Relaxed structures: Rb2SbF5

In Rb2SbF5, a fraction x of the Rb atoms was replaced by Cs. Every composition used one cell of 16 atoms with 4 of these sites, and the atoms and the lattice relaxed.

Rb2SbF5 (Cmcm), relaxed in LDA (CP2K):
{"group": "Cmcm", "cell": {"a": 6.359, "b": 13.089, "c": 6.64}, "sites": [["F", "4c", 0, 0.2619, 0.75], ["F", "16h", 0.2357, 0.3846, 0.5346], ["Rb", "4c", 0, 0.0517, 0.75], ["Rb", "4c", 0, 0.2576, 0.25], ["Sb", "4c", 0, 0.4135, 0.75]]}

CsRb3Sb2F10 (Amm2), relaxed in PBEsol (our DFT code):
{"group": "Amm2", "cell": {"a": 6.853, "b": 6.499, "c": 14.245}, "sites": [["Cs", "2b", 0.5, 0, 0.0531], ["F", "2a", 0, 0, 0.7355], ["F", "2b", 0.5, 0, 0.2671], ["F", "8f", 0.2093, 0.2271, 0.6233], ["F", "8f", 0.289, 0.2292, 0.3802], ["Rb", "2a", 0, 0, 0.2548], ["Rb", "2a", 0, 0, 0.9296], ["Rb", "2b", 0.5, 0, 0.7442], ["Sb", "2a", 0, 0, 0.5966], ["Sb", "2b", 0.5, 0, 0.405]]}

CsRb3Sb2F10 (Amm2), relaxed in LDA (CP2K):
{"group": "Amm2", "cell": {"a": 6.73, "b": 6.437, "c": 13.393}, "sites": [["Cs", "2b", 0.5, 0, 0.0472], ["F", "2a", 0, 0, 0.74], ["F", "2b", 0.5, 0, 0.2617], ["F", "8f", 0.2116, 0.2312, 0.6206], ["F", "8f", 0.2847, 0.2318, 0.3817], ["Rb", "2a", 0, 0, 0.2573], ["Rb", "2a", 0, 0, 0.9411], ["Rb", "2b", 0.5, 0, 0.7429], ["Sb", "2a", 0, 0, 0.5915], ["Sb", "2b", 0.5, 0, 0.4091]]}

CsRbSbF5 (Amm2), relaxed in PBEsol (our DFT code):
{"group": "Amm2", "cell": {"a": 6.899, "b": 6.563, "c": 14.382}, "sites": [["Cs", "2a", 0, 0, 0.9461], ["Cs", "2b", 0.5, 0, 0.7433], ["F", "2a", 0, 0, 0.7291], ["F", "2b", 0.5, 0, 0.2682], ["F", "8f", 0.2069, 0.2311, 0.6164], ["F", "8f", 0.2889, 0.222, 0.3801], ["Rb", "2a", 0, 0, 0.2554], ["Rb", "2b", 0.5, 0, 0.0737], ["Sb", "2a", 0, 0, 0.5922], ["Sb", "2b", 0.5, 0, 0.4063]]}

CsRbSbF5 (Amm2), relaxed in LDA (CP2K):
{"group": "Amm2", "cell": {"a": 6.786, "b": 6.503, "c": 13.502}, "sites": [["Cs", "2a", 0, 0, 0.9505], ["Cs", "2b", 0.5, 0, 0.7413], ["F", "2a", 0, 0, 0.734], ["F", "2b", 0.5, 0, 0.2643], ["F", "8f", 0.2097, 0.2347, 0.6142], ["F", "8f", 0.2861, 0.2248, 0.3836], ["Rb", "2a", 0, 0, 0.2563], ["Rb", "2b", 0.5, 0, 0.0628], ["Sb", "2a", 0, 0, 0.5872], ["Sb", "2b", 0.5, 0, 0.4123]]}

Cs3RbSb2F10 (Amm2), relaxed in r2SCAN (our DFT code):
{"group": "Amm2", "cell": {"a": 7.033, "b": 6.59, "c": 14.275}, "sites": [["Cs", "2a", 0, 0, 0.259], ["Cs", "2a", 0, 0, 0.9451], ["Cs", "2b", 0.5, 0, 0.7411], ["F", "2a", 0, 0, 0.7237], ["F", "2b", 0.5, 0, 0.2739], ["F", "8f", 0.204, 0.2261, 0.6121], ["F", "8f", 0.2984, 0.2241, 0.3853], ["Rb", "2b", 0.5, 0, 0.0688], ["Sb", "2a", 0, 0, 0.5863], ["Sb", "2b", 0.5, 0, 0.4126]]}

Cs3RbSb2F10 (Amm2), relaxed in PBEsol (our DFT code):
{"group": "Amm2", "cell": {"a": 6.952, "b": 6.593, "c": 14.502}, "sites": [["Cs", "2a", 0, 0, 0.257], ["Cs", "2a", 0, 0, 0.9456], ["Cs", "2b", 0.5, 0, 0.7439], ["F", "2a", 0, 0, 0.7251], ["F", "2b", 0.5, 0, 0.2717], ["F", "8f", 0.2082, 0.2274, 0.6128], ["F", "8f", 0.2933, 0.2248, 0.3834], ["Rb", "2b", 0.5, 0, 0.0738], ["Sb", "2a", 0, 0, 0.5891], ["Sb", "2b", 0.5, 0, 0.409]]}

Cs3RbSb2F10 (Amm2), relaxed in LDA (CP2K):
{"group": "Amm2", "cell": {"a": 6.844, "b": 6.532, "c": 13.596}, "sites": [["Cs", "2a", 0, 0, 0.2581], ["Cs", "2a", 0, 0, 0.9488], ["Cs", "2b", 0.5, 0, 0.7416], ["F", "2a", 0, 0, 0.73], ["F", "2b", 0.5, 0, 0.2682], ["F", "8f", 0.2115, 0.2302, 0.6103], ["F", "8f", 0.2919, 0.2289, 0.3874], ["Rb", "2b", 0.5, 0, 0.0626], ["Sb", "2a", 0, 0, 0.5839], ["Sb", "2b", 0.5, 0, 0.4157]]}

Cs2SbF5 (Cmcm), relaxed in r2SCAN (our DFT code):
{"group": "Cmcm", "cell": {"a": 6.643, "b": 14.334, "c": 7.164}, "sites": [["Cs", "4c", 0, 0.0586, 0.75], ["Cs", "4c", 0, 0.2598, 0.25], ["F", "4c", 0, 0.2737, 0.75], ["F", "16h", 0.223, 0.3847, 0.5509], ["Sb", "4c", 0, 0.411, 0.75]]}

Cs2SbF5 (Cmcm), relaxed in PBEsol (our DFT code):
{"group": "Cmcm", "cell": {"a": 6.628, "b": 14.477, "c": 7.091}, "sites": [["Cs", "4c", 0, 0.0591, 0.75], ["Cs", "4c", 0, 0.2577, 0.25], ["F", "4c", 0, 0.2718, 0.75], ["F", "16h", 0.225, 0.384, 0.5467], ["Sb", "4c", 0, 0.4083, 0.75]]}

Cs2SbF5 (Cmcm), relaxed in LDA (CP2K):
{"group": "Cmcm", "cell": {"a": 6.572, "b": 13.699, "c": 6.968}, "sites": [["Cs", "4c", 0, 0.0543, 0.75], ["Cs", "4c", 0, 0.2594, 0.25], ["F", "4c", 0, 0.2678, 0.75], ["F", "16h", 0.2277, 0.3862, 0.5439], ["Sb", "4c", 0, 0.4132, 0.75]]}
